Relaxed crystal structures

BiSbO4 (C2/c), no spin, relaxed in r2SCAN:
{"group": "C2/c", "cell": {"a": 12.63, "b": 5.115, "c": 5.5, "beta": 106.23}, "sites": [["Bi", "4c", 0.25, 0.25, 0], ["Sb", "4e", 0, 0.3019, 0.25], ["O", "8f", 0.1869, 0.0723, 0.6501], ["O", "8f", 0.0905, 0.4174, 0.9762]]}

BiSbO4 (C2/c), no spin, relaxed in r2SCAN:
{"group": "C2/c", "cell": {"a": 12.055, "b": 4.917, "c": 5.507, "beta": 104.95}, "sites": [["Sb", "4c", 0.25, 0.25, 0], ["Bi", "4e", 0, 0.2621, 0.25], ["O", "8f", 0.1879, 0.0401, 0.6828], ["O", "8f", 0.0963, 0.408, 0.9615]]}
